Relaxed surfaces of LiTlP2S6 (P312)

Miller indices refer to the conventional cell with roughly a = 6.2 Å, c = 6.5 Å. A slab's termination, or an adsorbate's site, needn't be the most stable one. Unless it was free, the lattice is the bulk crystal's, which may come from another functional.

A (0001) slab (2 Li, 4 P, 12 S and 2 Tl atoms), relaxed in r2SCAN+rVV10:
20
Lattice="6.1616 0 0 -3.0808 5.3361 0 0 0 24.3195" pbc="T T F"
S 4.214 0.066 7.178
S 1.03 1.654 7.178
S 3.998 3.617 7.178
P 0 0 7.737
Li 3.081 1.779 8.851
Tl 0 3.557 8.858
P 0 0 9.976
S 1.951 0.07 10.533
S 5.125 1.654 10.533
S 2.166 3.612 10.533
S 4.211 0.07 13.787
S 1.036 1.654 13.787
S 3.995 3.612 13.787
P 0 0 14.344
Li 3.081 1.779 15.468
Tl 0 3.557 15.462
P 0 0 16.583
S 1.947 0.066 17.141
S 5.131 1.654 17.141
S 2.164 3.617 17.141

A (0001) slab (3 Li, 6 P, 18 S and 3 Tl atoms), relaxed in r2SCAN+rVV10 with the first 10 atoms held:
30
Lattice="6.1616 0 0 -3.0808 5.3361 0 0 0 30.8568" pbc="T T F"
S 4.199 0.099 13.737
S 1.067 1.65 13.737
S 3.976 3.587 13.737
P 0 0 14.3
Li 3.081 1.779 15.428
Tl 0 3.557 15.428
P 0 0 16.557
S 1.963 0.099 17.12
S 5.094 1.65 17.12
S 2.185 3.587 17.12
S 4.214 0.066 7.178
S 1.03 1.654 7.178
S 3.998 3.617 7.178
P 0 0 7.737
Li 3.081 1.779 8.851
Tl 0 3.557 8.858
P 0 0 9.976
S 1.951 0.07 10.533
S 5.125 1.654 10.533
S 2.166 3.612 10.533
S 4.211 0.07 20.324
S 1.036 1.654 20.324
S 3.995 3.612 20.324
P 0 0 20.881
Li 3.081 1.779 22.006
Tl 0 3.557 21.999
P 0 0 23.12
S 1.947 0.066 23.679
S 5.131 1.654 23.679
S 2.164 3.617 23.679
